Relaxed point defects in Sr2ZnWO6 (P21/c)

Each is one defect in a periodic cell, named by the atoms that it adds and removes. Nearby atoms may have rearranged, and its site needn't be the most stable one. Unless it was free, the lattice is the bulk crystal's, which may come from another functional.

One W vacancy (O48Sr16W7Zn8, charge +4), loosely relaxed in r2SCAN:
79
Lattice="0 -11.2128 0 5.6203 -5.6064 -7.9214 5.6327 -5.6064 7.9232" pbc="T T T"
Sr 5.618 -8.685 -6.112
Sr 5.62 -13.922 -6.022
O 5.44 -11.221 -5.876
O 5.39 -16.578 -5.787
O 6.022 -6.182 -4.881
O 5.162 -7.015 -4.248
O 6.854 -12.705 -4.093
O 7.067 -9.929 -4.107
W 5.63 -11.214 -3.97
O 4.181 -12.49 -3.829
O 4.375 -9.764 -3.846
O 4.644 -15.6 -3.485
O 5.867 -16.041 -3.07
O 5.826 -11.195 -2.063
O 5.774 -5.815 -2.126
Sr 2.845 -11.162 -1.991
Sr 8.465 -11.144 -1.975
Sr 8.602 -16.812 -1.855
O 8.18 -14.126 -1.942
Sr 5.633 -8.491 -1.936
O 8.196 -8.293 -1.93
O 2.811 -8.241 -1.944
Sr 2.764 -5.57 -1.889
O 2.604 -2.707 -1.899
Sr 5.602 -13.718 -1.849
O 9.871 -20.931 -0.207
O 4.248 -15.259 -0.222
O 9.87 -15.307 -0.161
O 9.712 -12.612 -0.185
O 9.767 -18.247 -0.094
O 4.083 -12.558 -0.082
O 1.538 -9.805 -0.059
O 4.236 -9.696 -0.12
W 8.449 -19.63 0.006
W 2.814 -14.005 0.007
W 8.434 -14.026 -0.022
Zn 5.659 -11.185 0.006
W 2.832 -8.399 -0.006
O 4.148 -6.999 0.04
Zn 0.018 -5.632 -0.021
Zn 5.629 -16.786 0.12
O 7.016 -12.748 0.121
O 7.177 -9.826 0.079
O 1.443 -7.107 0.142
O 1.561 -4.24 0.082
O 7.17 -15.461 0.157
O 7.055 -7.115 0.217
O 1.376 -1.523 0.265
Sr 2.979 -11.245 1.818
O 8.704 -19.737 1.92
O 3.008 -14.045 1.934
O 8.663 -13.977 1.895
Sr 8.342 -11.254 1.922
O 2.864 -8.581 1.945
Sr 5.604 -8.459 1.938
Sr 8.429 -16.876 1.984
Sr 5.645 -14.049 1.98
Sr 2.803 -5.645 1.98
O 5.527 -11.132 2.056
O 5.367 -5.426 2.087
O 6.813 -7.082 3.656
O 6.904 -12.679 3.809
O 7.129 -15.631 3.875
Zn 8.379 -14.116 3.926
O 7.162 -10.006 3.926
Zn 8.334 -8.314 3.95
W 5.645 -16.821 3.964
Zn 2.973 -14.119 3.98
O 4.108 -12.391 4
W 5.649 -11.212 3.963
Zn 2.913 -8.298 3.98
O 4.403 -9.743 4.102
O 4.143 -6.784 4.066
O 4.473 -15.341 4.27
O 5.914 -17.005 5.842
O 5.784 -11.308 5.862
Sr 5.641 -8.373 5.938
Sr 5.712 -13.974 5.982
Zn 5.652 -5.635 7.809

One W vacancy (O48Sr16W7Zn8, charge -5, atomic moments summing to 0.9 μB), loosely relaxed in r2SCAN:
79
Lattice="0 -11.2128 0 5.6203 -5.6064 -7.9214 5.6327 -5.6064 7.9232" pbc="T T T"
O 5.482 -5.685 -6.085
O 5.435 -10.958 -5.872
Sr 5.688 -14.516 -5.791
Sr 5.546 -8.105 -5.602
O 6.73 -12.737 -4.275
O 7.273 -15.44 -4.117
W 5.624 -11.212 -3.961
O 7.223 -10.166 -3.997
O 7.075 -7.199 -3.977
O 4.173 -15.226 -3.945
O 4.024 -12.259 -3.926
Zn 8.467 -8.503 -3.906
O 3.975 -6.985 -3.804
O 4.518 -9.687 -3.647
Sr 5.702 -14.32 -2.321
Sr 8.133 -16.773 -2.22
Sr 3.146 -5.389 -2.185
O 5.813 -11.468 -2.05
Sr 5.561 -7.911 -2.13
O 8.135 -14.018 -1.885
Sr 8.319 -11.164 -1.867
Sr 2.959 -11.094 -1.938
O 8.087 -8.579 -1.851
O 2.412 -8.531 -1.878
O 2.561 -2.649 -1.917
O 5.767 -16.74 -1.838
O 9.583 -18.093 -0.34
O 9.652 -12.566 -0.294
O 4.407 -9.481 -0.287
O 9.956 -20.788 -0.237
O 9.893 -15.262 -0.232
O 4.4 -15.028 -0.217
O 3.854 -6.831 -0.249
W 8.441 -14.016 0
O 3.862 -12.406 -0.005
Zn 5.591 -11.243 0.029
W 2.815 -8.409 -0.001
W 8.439 -8.409 0
Zn 0.037 -5.576 -0.031
O 1.765 -4.412 0.004
W 2.814 -2.803 -0.001
Zn 5.608 -16.782 0.06
O 6.988 -12.77 0.233
O 1.773 -9.987 0.247
O 6.924 -7.243 0.239
O 1.227 -1.791 0.214
O 7.228 -15.464 0.295
O 7.299 -9.939 0.342
O 1.22 -7.338 0.286
O 8.793 -19.453 1.851
Sr 8.561 -16.867 1.866
O 3.065 -14.17 1.915
Sr 5.613 -14.076 1.907
O 8.745 -14.014 1.886
Sr 5.673 -8.627 1.918
O 3.215 -8.288 1.877
Sr 2.669 -5.724 1.938
O 5.189 -11.171 2.085
O 5.227 -5.528 2.074
Sr 2.481 -11.429 2.184
Sr 8.749 -11.259 2.222
O 7.077 -10.003 3.647
O 7.16 -15.675 3.682
O 6.755 -12.734 3.669
O 6.746 -7.137 3.673
Zn 8.413 -19.529 3.906
Zn 2.901 -8.398 3.935
Zn 8.359 -14.027 3.987
W 5.63 -11.213 3.962
W 5.629 -5.606 3.961
O 4.515 -15.288 4.249
O 4.1 -6.75 4.241
O 4.183 -12.422 4.274
O 4.505 -9.691 4.252
O 6.034 -16.897 5.848
O 6.072 -11.254 5.837
Sr 5.585 -13.796 6.003
Sr 5.644 -8.349 6.016
Zn 5.652 -5.642 7.862

One W vacancy (O48Sr16W7Zn8, charge -3, atomic moments summing to 0.9 μB), loosely relaxed in r2SCAN:
79
Lattice="0 -11.2128 0 5.6203 -5.6064 -7.9214 5.6327 -5.6064 7.9232" pbc="T T T"
O 5.519 -5.688 -6.163
Sr 5.792 -14.465 -5.963
O 5.414 -10.944 -5.851
Sr 5.688 -8.227 -5.829
O 6.681 -12.7 -4.279
O 7.212 -15.411 -4.14
O 7.028 -7.23 -4.075
O 7.177 -10.118 -3.996
O 4.024 -12.318 -3.872
W 5.608 -11.193 -3.938
Zn 8.449 -8.478 -3.915
O 4.231 -5.036 -3.865
O 4.185 -6.46 -3.752
O 4.431 -9.619 -3.72
Sr 5.639 -14.539 -2.385
Sr 8.279 -16.787 -2.265
O 5.796 -11.351 -2.051
Sr 5.626 -7.904 -2.144
Sr 2.913 -11.064 -1.963
O 2.57 -8.291 -1.971
O 2.702 -2.893 -2.035
Sr 8.336 -11.103 -1.89
Sr 2.764 -5.553 -1.92
O 8.005 -14.053 -1.812
O 8.095 -8.408 -1.755
O 6.032 -16.82 -1.7
O 9.931 -20.823 -0.258
O 9.644 -12.565 -0.335
O 4.398 -9.482 -0.303
O 9.843 -15.25 -0.215
O 4.394 -15.084 -0.223
O 3.948 -6.812 -0.15
O 9.641 -18.119 -0.141
O 3.909 -12.427 -0.102
Zn 11.227 -16.784 0.019
W 2.868 -14.009 -0.045
W 8.407 -14.007 0.022
Zn 5.608 -11.238 0.001
W 2.872 -8.38 -0.033
O 1.672 -4.333 0.041
O 1.306 -1.704 -0.009
W 8.462 -19.609 0.089
Zn 5.669 -16.777 0.141
O 1.73 -9.9 0.058
O 1.288 -7.247 0.204
O 7.015 -12.7 0.319
O 7.25 -9.881 0.311
O 7.207 -15.371 0.521
O 7.061 -7.202 0.553
O 3.03 -14.114 1.845
O 3.13 -8.338 1.844
O 8.86 -13.855 1.947
Sr 5.603 -8.609 1.939
O 8.936 -19.746 2.009
Sr 8.558 -16.843 1.965
Sr 5.587 -14.013 1.964
Sr 8.66 -11.277 1.971
Sr 2.636 -5.708 1.951
O 5.212 -11.17 2.069
O 5.155 -5.48 2.103
Sr 2.443 -11.372 2.161
O 7.06 -15.627 3.704
O 6.903 -12.648 3.706
O 7.101 -9.991 3.692
O 6.691 -7.113 3.669
Zn 8.38 -14.055 3.898
W 5.638 -11.208 3.926
Zn 8.299 -8.3 3.891
Zn 2.84 -8.383 3.964
W 5.555 -5.596 3.959
O 4.259 -12.516 4.163
O 4.486 -9.71 4.205
O 4.049 -6.785 4.241
O 4.395 -15.322 4.31
O 5.991 -16.877 5.823
O 5.909 -11.256 5.846
Sr 5.629 -13.854 6.009
Sr 5.646 -8.376 5.994
Zn 5.631 -5.658 7.788

One W vacancy (O48Sr16W7Zn8, charge -1, atomic moments summing to 0.9 μB), loosely relaxed in r2SCAN:
79
Lattice="0 -11.2128 0 5.6203 -5.6064 -7.9214 5.6327 -5.6064 7.9232" pbc="T T T"
Sr 5.677 -8.654 -6.004
O 5.393 -11.177 -5.875
Sr 5.685 -14.21 -5.793
O 5.223 -6.46 -4.648
O 6.485 -7.01 -4.253
O 7.217 -15.426 -4.161
O 6.887 -12.633 -4.187
O 7.127 -9.992 -4.131
O 4.183 -15.289 -4.028
W 5.634 -11.214 -3.931
O 4.135 -12.38 -3.834
O 4.162 -6.914 -3.764
O 4.458 -9.72 -3.736
Sr 5.718 -14.349 -2.336
Sr 8.211 -16.699 -2.149
O 5.881 -11.333 -2.053
Sr 3.088 -5.359 -2.126
Sr 2.928 -11.116 -1.983
O 8.125 -8.451 -1.962
Sr 5.592 -8.104 -1.996
Sr 8.408 -11.186 -1.946
O 2.492 -8.494 -1.936
O 2.499 -2.681 -1.87
O 5.79 -16.777 -1.839
O 8.25 -13.922 -1.838
O 9.607 -18.112 -0.371
O 4.304 -9.563 -0.259
O 9.953 -20.854 -0.187
O 9.931 -15.217 -0.168
O 4.296 -15.07 -0.151
O 3.873 -6.869 -0.233
O 9.727 -12.47 -0.081
O 3.936 -12.415 -0.073
W 8.451 -19.604 -0.041
Zn 5.617 -16.78 0.049
W 8.456 -13.974 0.047
W 2.809 -13.934 0.014
Zn 5.626 -11.234 -0.009
W 2.786 -8.397 -0.025
O 7.27 -9.901 0.206
O 1.248 -7.268 0.206
O 6.943 -7.244 0.194
O 1.609 -4.236 0.155
O 7.256 -15.419 0.27
O 7.035 -12.731 0.295
O 1.568 -9.92 0.275
O 1.28 -1.532 0.322
O 8.778 -19.469 1.805
O 3.154 -8.349 1.846
Sr 8.519 -16.906 1.901
Sr 5.604 -14.047 1.937
O 8.801 -13.963 1.937
Sr 5.648 -8.583 1.912
Sr 2.714 -5.71 1.927
O 3.023 -13.971 1.967
O 5.269 -5.555 2.014
Sr 2.737 -11.271 2.102
O 5.299 -11.185 2.066
Sr 8.507 -11.244 2.061
O 7.143 -15.662 3.646
O 6.843 -7.117 3.616
O 6.848 -12.689 3.717
O 7.052 -9.963 3.665
Zn 8.422 -19.567 3.887
Zn 8.401 -14.105 3.923
Zn 2.878 -8.392 3.918
W 5.661 -5.641 3.892
W 5.636 -11.207 3.967
Zn 2.931 -2.935 3.975
O 4.169 -6.82 4.147
O 4.514 -15.348 4.213
O 4.119 -12.421 4.177
O 4.454 -9.734 4.214
O 6.036 -16.942 5.779
O 6.029 -11.239 5.832
Sr 5.619 -13.856 5.964
Sr 5.604 -8.36 5.969
Zn 5.693 -16.805 7.716
Zn 5.639 -11.233 7.868

One W vacancy (O48Sr16W7Zn8, charge +1, atomic moments summing to 0.9 μB), loosely relaxed in r2SCAN:
79
Lattice="0 -11.2128 0 5.6203 -5.6064 -7.9214 5.6327 -5.6064 7.9232" pbc="T T T"
Sr 5.617 -14.024 -6.015
O 5.376 -11.192 -5.864
Sr 5.556 -8.376 -5.917
O 5.316 -5.553 -5.893
O 6.298 -16.637 -4.849
O 6.821 -17.918 -4.428
O 6.898 -12.681 -4.176
O 7.005 -9.878 -4.145
W 5.626 -11.223 -3.971
O 4.258 -12.615 -3.777
O 4.289 -9.919 -3.762
O 3.918 -6.979 -3.796
O 5.138 -15.93 -2.826
Sr 5.468 -8.121 -2.232
O 5.903 -11.246 -2.073
O 5.897 -16.774 -2.019
O 8.096 -14.13 -1.962
Sr 2.869 -11.153 -1.966
Sr 2.863 -5.618 -2.049
Sr 8.458 -16.766 -1.949
Sr 8.436 -11.082 -1.94
O 8.095 -8.345 -1.914
O 2.626 -2.852 -1.925
Sr 5.601 -13.761 -1.826
O 2.467 -8.533 -1.838
O 9.895 -20.836 -0.257
O 9.888 -15.256 -0.251
O 9.678 -18.17 -0.157
O 9.666 -12.568 -0.224
O 4.285 -9.629 -0.193
O 4.031 -6.959 -0.156
O 4.266 -15.244 -0.139
O 4.035 -12.54 -0.141
W 8.43 -14.034 -0.041
Zn 5.656 -11.158 0
W 2.81 -8.438 0.013
W 8.409 -8.415 0.003
W 2.793 -2.832 0.004
Zn 5.591 -5.602 0.087
O 1.349 -1.578 0.148
O 7.176 -15.484 0.175
O 6.989 -12.771 0.16
O 7.247 -9.878 0.208
O 1.366 -7.166 0.206
O 6.99 -7.143 0.23
O 1.553 -4.245 0.188
O 1.569 -9.873 0.285
O 8.668 -14.069 1.83
O 8.735 -19.65 1.927
Sr 5.625 -14.105 1.926
O 3.053 -13.993 1.917
Sr 2.923 -11.311 1.892
Sr 5.615 -8.49 1.932
Sr 8.455 -16.862 1.952
O 3.036 -8.448 1.964
Sr 2.745 -5.673 1.957
Sr 8.456 -11.419 2.131
O 5.41 -11.099 2.064
O 5.277 -5.556 2.095
O 7.093 -15.586 3.712
O 6.677 -12.744 3.748
O 6.818 -7.065 3.723
O 7.153 -10.02 3.836
Zn 8.325 -8.319 3.94
W 5.635 -16.777 3.977
Zn 2.903 -14.042 3.962
Zn 8.36 -14.047 3.96
W 5.61 -11.206 3.965
Zn 2.925 -8.274 3.987
O 4.074 -12.37 4.125
O 4.425 -15.314 4.227
O 4.356 -9.732 4.161
O 4.172 -6.771 4.249
O 5.987 -16.825 5.853
O 5.876 -11.253 5.854
Sr 5.603 -13.887 5.975
Sr 5.652 -8.34 5.955
Zn 5.663 -16.797 7.851
Zn 5.63 -11.196 7.906

One W vacancy (O48Sr16W7Zn8, charge +3, atomic moments summing to 0.9 μB), loosely relaxed in r2SCAN:
79
Lattice="0 -11.2128 0 5.6203 -5.6064 -7.9214 5.6327 -5.6064 7.9232" pbc="T T T"
Sr 5.625 -8.648 -6.095
Sr 5.614 -13.972 -5.983
O 5.426 -16.57 -5.881
O 5.436 -11.205 -5.871
O 6.015 -6.232 -4.935
O 5.046 -7.012 -4.303
O 6.86 -12.697 -4.108
O 7.064 -9.918 -4.108
W 5.628 -11.21 -3.965
O 4.185 -12.491 -3.827
O 4.363 -9.777 -3.828
O 4.616 -15.594 -3.42
O 5.891 -16.017 -3.023
O 5.843 -11.205 -2.062
O 5.836 -5.829 -2.054
Sr 2.852 -11.162 -1.991
Sr 8.465 -11.143 -1.971
Sr 5.616 -8.424 -1.995
Sr 8.558 -16.798 -1.863
O 8.175 -14.11 -1.942
Sr 5.598 -13.748 -1.869
O 8.173 -8.298 -1.925
O 2.808 -8.203 -1.947
Sr 2.823 -5.557 -1.903
O 2.599 -2.711 -1.905
O 9.883 -20.905 -0.236
O 9.889 -15.291 -0.173
O 4.264 -15.237 -0.2
O 9.698 -12.599 -0.196
O 9.74 -18.223 -0.094
O 4.071 -12.547 -0.087
O 1.563 -9.822 -0.103
O 4.26 -9.67 -0.15
W 2.813 -14.008 -0.001
W 8.437 -14.023 -0.019
Zn 5.66 -11.182 0.01
W 2.835 -8.402 -0.004
W 8.448 -8.422 0.006
Zn 0.017 -5.634 -0.02
Zn 5.641 -16.784 0.09
O 7.006 -12.761 0.14
O 7.202 -9.85 0.11
O 4.117 -6.983 0.077
O 1.581 -4.259 0.084
O 7.2 -15.471 0.164
O 1.418 -7.14 0.17
O 7.042 -7.141 0.244
O 1.373 -1.545 0.235
Sr 2.92 -11.264 1.835
O 8.72 -19.739 1.923
O 2.999 -14.029 1.939
O 8.665 -13.992 1.894
O 2.855 -8.623 1.948
Sr 5.596 -8.474 1.934
Sr 8.436 -16.881 1.98
Sr 5.636 -14.051 1.967
Sr 8.431 -11.26 1.961
Sr 2.805 -5.641 1.977
O 5.481 -11.128 2.063
O 5.376 -5.41 2.087
O 6.818 -7.085 3.648
O 6.89 -12.683 3.78
O 7.136 -15.629 3.885
Zn 8.384 -14.104 3.921
O 7.156 -10.01 3.906
Zn 8.348 -8.329 3.949
W 5.648 -16.82 3.959
Zn 2.972 -14.115 3.984
O 4.094 -12.387 4.022
W 5.641 -11.21 3.965
Zn 2.909 -8.3 3.983
O 4.14 -6.782 4.047
O 4.405 -9.737 4.132
O 4.475 -15.339 4.278
O 5.911 -17.017 5.833
O 5.814 -11.322 5.86
Sr 5.639 -8.373 5.949
Sr 5.713 -13.963 5.989
Zn 5.651 -5.634 7.826

One W vacancy (O48Sr16W7Zn8, charge +4), loosely relaxed in HSE06:
79
Lattice="0 -11.2128 0 5.6203 -5.6064 -7.9214 5.6327 -5.6064 7.9232" pbc="T T T"
Sr 5.61 -8.691 -6.108
Sr 5.603 -13.907 -6.03
O 5.439 -11.226 -5.866
O 5.365 -5.351 -5.7
O 6.015 -6.149 -4.84
O 5.21 -7.016 -4.243
O 6.829 -12.717 -4.096
O 7.068 -9.944 -4.107
W 5.628 -11.218 -3.969
O 4.176 -12.477 -3.824
O 4.391 -9.768 -3.835
O 4.703 -15.605 -3.49
O 5.89 -16.069 -3.104
O 5.803 -5.836 -2.202
O 5.837 -11.202 -2.071
Sr 2.843 -11.17 -1.989
Sr 8.465 -11.137 -1.97
Sr 8.621 -16.817 -1.85
O 8.183 -14.117 -1.929
Sr 5.643 -8.516 -1.933
O 8.196 -8.278 -1.918
O 2.799 -8.233 -1.934
Sr 2.759 -5.561 -1.876
O 2.584 -2.695 -1.892
Sr 5.611 -13.726 -1.841
O 9.859 -20.922 -0.216
O 4.241 -15.258 -0.244
O 9.879 -15.289 -0.165
O 9.698 -12.606 -0.175
O 9.761 -18.246 -0.076
O 4.079 -12.567 -0.09
O 1.529 -9.792 -0.055
O 4.222 -9.702 -0.13
W 8.45 -19.628 0.004
W 2.811 -14.006 0.005
W 8.437 -14.027 -0.017
Zn 5.656 -11.194 0.001
W 2.832 -8.401 -0.006
O 4.147 -7.016 0.036
Zn 0.02 -5.626 -0.018
Zn 5.628 -16.788 0.141
O 7.189 -15.464 0.148
O 7.015 -12.764 0.134
O 7.175 -9.817 0.067
O 1.454 -7.106 0.141
O 1.566 -4.235 0.083
O 7.061 -7.121 0.223
O 1.389 -1.529 0.289
Sr 2.996 -11.231 1.799
O 8.696 -19.747 1.91
O 3.029 -14.065 1.919
O 8.671 -13.987 1.891
Sr 8.324 -11.249 1.909
O 2.868 -8.587 1.931
Sr 5.584 -8.465 1.92
Sr 8.435 -16.88 1.978
Sr 5.64 -14.044 1.974
Sr 2.799 -5.637 1.978
O 5.532 -11.12 2.06
O 5.338 -5.397 2.103
O 6.782 -7.086 3.622
O 6.876 -12.682 3.799
O 7.138 -15.655 3.867
Zn 8.369 -14.129 3.923
O 7.164 -10.028 3.934
Zn 8.305 -8.3 3.946
W 5.638 -16.818 3.964
Zn 2.988 -14.119 3.98
O 4.093 -12.362 3.986
W 5.644 -11.208 3.962
Zn 2.916 -8.287 3.986
O 4.418 -9.736 4.109
O 4.123 -6.754 4.068
O 4.495 -15.33 4.302
O 5.932 -17.026 5.824
O 5.774 -11.321 5.853
Sr 5.636 -8.379 5.941
Sr 5.718 -13.969 5.999
Zn 5.652 -5.633 7.79

One W vacancy (O48Sr16W7Zn8, charge +3, atomic moments summing to 0.9 μB), loosely relaxed in HSE06:
79
Lattice="0 -11.2128 0 5.6203 -5.6064 -7.9214 5.6327 -5.6064 7.9232" pbc="T T T"
Sr 5.616 -8.656 -6.089
Sr 5.608 -13.953 -5.991
O 5.415 -16.547 -5.871
O 5.432 -11.209 -5.863
O 5.984 -6.211 -4.952
O 5.026 -6.985 -4.355
O 6.848 -12.698 -4.116
O 7.06 -9.925 -4.108
W 5.629 -11.215 -3.965
O 4.188 -12.485 -3.823
O 4.371 -9.789 -3.814
O 4.639 -15.618 -3.367
O 5.897 -16.039 -3.005
O 5.859 -11.213 -2.073
O 5.853 -5.841 -2.062
Sr 2.848 -11.175 -1.991
Sr 8.469 -11.133 -1.967
Sr 5.617 -8.427 -2.007
Sr 8.57 -16.803 -1.857
O 8.178 -14.103 -1.929
Sr 5.603 -13.762 -1.864
O 8.17 -8.292 -1.912
O 2.807 -8.186 -1.938
Sr 2.819 -5.552 -1.894
O 2.587 -2.716 -1.895
O 9.881 -20.887 -0.248
O 9.898 -15.272 -0.181
O 4.26 -15.228 -0.19
O 9.677 -12.593 -0.186
O 4.263 -9.659 -0.161
O 9.728 -18.217 -0.088
O 4.059 -12.544 -0.098
O 1.577 -9.818 -0.12
W 2.812 -14.007 0.002
W 8.436 -14.025 -0.016
Zn 5.663 -11.187 0.002
W 2.837 -8.402 -0.006
W 8.448 -8.421 0.004
Zn 0.019 -5.63 -0.017
Zn 5.641 -16.787 0.103
O 7.001 -12.781 0.147
O 7.218 -9.856 0.109
O 4.108 -6.987 0.087
O 1.592 -4.258 0.092
O 7.219 -15.48 0.159
O 1.421 -7.148 0.171
O 1.377 -1.557 0.242
O 7.043 -7.157 0.255
Sr 2.934 -11.256 1.819
O 8.723 -19.74 1.912
O 3.015 -14.027 1.928
O 8.666 -14.01 1.888
O 2.869 -8.634 1.931
Sr 5.588 -8.484 1.925
Sr 8.438 -16.886 1.976
Sr 5.635 -14.043 1.959
Sr 8.421 -11.259 1.956
Sr 2.802 -5.632 1.975
O 5.475 -11.123 2.065
O 5.36 -5.394 2.101
O 6.798 -7.086 3.628
O 6.867 -12.684 3.771
O 7.141 -15.651 3.885
Zn 8.374 -14.119 3.92
O 7.153 -10.023 3.903
Zn 8.332 -8.319 3.946
W 5.645 -16.821 3.961
Zn 2.986 -14.115 3.987
O 4.097 -12.369 4.022
W 5.642 -11.208 3.962
Zn 2.917 -8.293 3.986
O 4.128 -6.759 4.047
O 4.422 -9.733 4.141
O 4.492 -15.332 4.298
O 5.917 -17.033 5.824
O 5.817 -11.327 5.852
Sr 5.726 -13.957 5.998
Sr 5.64 -8.377 5.952
Zn 5.651 -5.631 7.821

One W vacancy (O48Sr16W7Zn8, charge +2), loosely relaxed in HSE06:
79
Lattice="0 -11.2128 0 5.6203 -5.6064 -7.9214 5.6327 -5.6064 7.9232" pbc="T T T"
Zn 5.62 -11.186 -7.865
Sr 5.668 -14.288 -6.072
O 5.527 -5.72 -6.129
Sr 5.61 -8.257 -5.967
O 5.427 -11.05 -5.826
O 6.866 -15.48 -4.16
O 6.918 -12.513 -4.11
O 6.994 -9.736 -4.07
W 5.613 -11.138 -3.968
O 4.222 -12.441 -3.796
O 4.321 -9.722 -3.753
O 4.474 -6.792 -3.735
O 4.293 -5.503 -3.657
O 6.665 -17.582 -3.371
O 6.308 -16.313 -3.217
O 5.854 -11.154 -2.052
Sr 2.864 -11.097 -1.956
Sr 8.401 -11.08 -1.981
O 2.746 -2.99 -2.014
Sr 8.688 -16.772 -1.854
O 8.068 -14.22 -1.897
Sr 5.593 -13.788 -1.939
Sr 5.619 -8.431 -1.923
O 2.614 -8.33 -1.918
O 8.158 -8.307 -1.831
Sr 2.607 -5.62 -1.825
O 9.558 -12.595 -0.367
O 9.869 -20.822 -0.274
O 4.372 -15.246 -0.21
O 4.032 -12.56 -0.231
O 4.115 -6.932 -0.208
O 9.912 -15.214 -0.146
W 2.862 -14.049 -0.052
O 4.299 -9.605 -0.145
O 1.386 -1.697 -0.072
O 9.669 -18.165 0.005
W 8.406 -14.031 -0.021
Zn 5.632 -11.218 0.033
O 1.655 -9.831 0.046
W 2.847 -8.385 0.001
W 8.438 -8.414 0.045
O 6.917 -12.852 0.145
O 1.665 -4.319 0.11
O 7.236 -15.566 0.231
O 7.23 -9.873 0.222
O 1.388 -7.155 0.196
Zn 5.621 -5.607 0.234
O 6.976 -7.182 0.296
O 3 -13.959 1.858
O 8.693 -13.898 1.888
Sr 2.624 -11.279 1.944
Sr 8.651 -11.258 1.923
O 3.008 -8.399 1.919
O 8.783 -19.76 1.981
Sr 8.483 -16.887 2.003
Sr 5.62 -14.079 1.976
Sr 5.592 -8.541 1.984
Sr 2.701 -5.657 2.016
O 5.289 -11.214 2.063
O 5.19 -5.528 2.154
O 7.051 -15.617 3.728
O 6.805 -7.07 3.69
O 6.832 -12.685 3.809
O 7.052 -10.029 3.795
Zn 8.33 -14.105 3.928
W 5.596 -11.233 3.916
Zn 8.315 -8.332 3.931
Zn 2.941 -14.082 4.002
Zn 2.871 -8.339 4.037
W 5.605 -5.619 4.005
O 4.085 -12.45 4.092
O 4.384 -9.759 4.15
O 4.409 -15.367 4.29
O 4.174 -6.839 4.269
O 5.979 -16.864 5.857
O 5.739 -11.299 5.863
Sr 5.651 -8.38 5.942
Sr 5.659 -13.934 5.981
Zn 5.625 -5.648 7.824

One W vacancy (O48Sr16W7Zn8, charge +1, atomic moments summing to 0.9 μB), loosely relaxed in HSE06:
79
Lattice="0 -11.2128 0 5.6203 -5.6064 -7.9214 5.6327 -5.6064 7.9232" pbc="T T T"
Sr 5.61 -14.022 -6.034
O 5.365 -11.19 -5.856
Sr 5.549 -8.356 -5.914
O 5.298 -5.55 -5.914
O 6.294 -16.621 -4.903
O 6.802 -17.886 -4.495
O 6.892 -12.672 -4.191
O 6.991 -9.877 -4.154
W 5.626 -11.226 -3.974
O 4.269 -12.615 -3.776
O 3.901 -6.999 -3.771
O 4.287 -9.937 -3.746
O 5.174 -15.951 -2.785
Sr 5.442 -8.142 -2.231
O 5.918 -16.779 -2.064
O 5.92 -11.245 -2.082
O 8.086 -14.14 -1.957
Sr 2.878 -11.159 -1.955
Sr 2.842 -5.639 -2.048
Sr 8.493 -16.766 -1.939
Sr 8.431 -11.065 -1.924
O 8.079 -8.331 -1.9
O 2.623 -2.861 -1.921
Sr 5.605 -13.744 -1.831
O 2.448 -8.536 -1.814
O 9.884 -20.815 -0.271
O 9.884 -15.249 -0.273
O 9.666 -18.161 -0.156
O 4.284 -15.24 -0.155
O 9.655 -12.581 -0.238
O 4.032 -12.544 -0.151
O 4.285 -9.614 -0.191
O 4.027 -6.961 -0.169
W 8.426 -14.036 -0.054
Zn 5.661 -11.155 0.005
W 2.807 -8.435 0.023
W 8.403 -8.408 0.002
W 2.806 -2.847 -0.004
Zn 5.589 -5.612 0.131
O 1.362 -1.605 0.141
O 7.191 -15.499 0.17
O 6.981 -12.794 0.15
O 7.257 -9.872 0.218
O 1.37 -7.168 0.226
O 1.583 -4.26 0.183
O 1.589 -9.873 0.301
O 6.987 -7.151 0.254
O 8.675 -14.084 1.812
O 8.74 -19.628 1.916
Sr 5.634 -14.112 1.918
O 3.079 -14.016 1.902
Sr 2.921 -11.337 1.876
Sr 5.618 -8.492 1.935
Sr 8.454 -16.863 1.952
O 3.06 -8.428 1.958
Sr 2.737 -5.675 1.957
O 5.394 -11.086 2.073
O 5.245 -5.549 2.119
Sr 8.471 -11.438 2.152
O 7.079 -15.596 3.708
O 6.663 -12.733 3.739
O 6.795 -7.063 3.714
O 7.151 -10.031 3.826
Zn 8.31 -8.302 3.938
W 5.627 -16.774 3.992
Zn 8.354 -14.055 3.965
Zn 2.907 -14.038 3.962
W 5.604 -11.199 3.962
Zn 2.934 -8.257 3.996
O 4.074 -12.356 4.128
O 4.376 -9.723 4.173
O 4.431 -15.314 4.252
O 4.171 -6.758 4.285
O 5.88 -11.251 5.847
O 6.005 -16.827 5.853
Sr 5.598 -13.869 5.977
Sr 5.657 -8.331 5.962
Zn 5.671 -16.795 7.858
Zn 5.633 -11.195 7.917
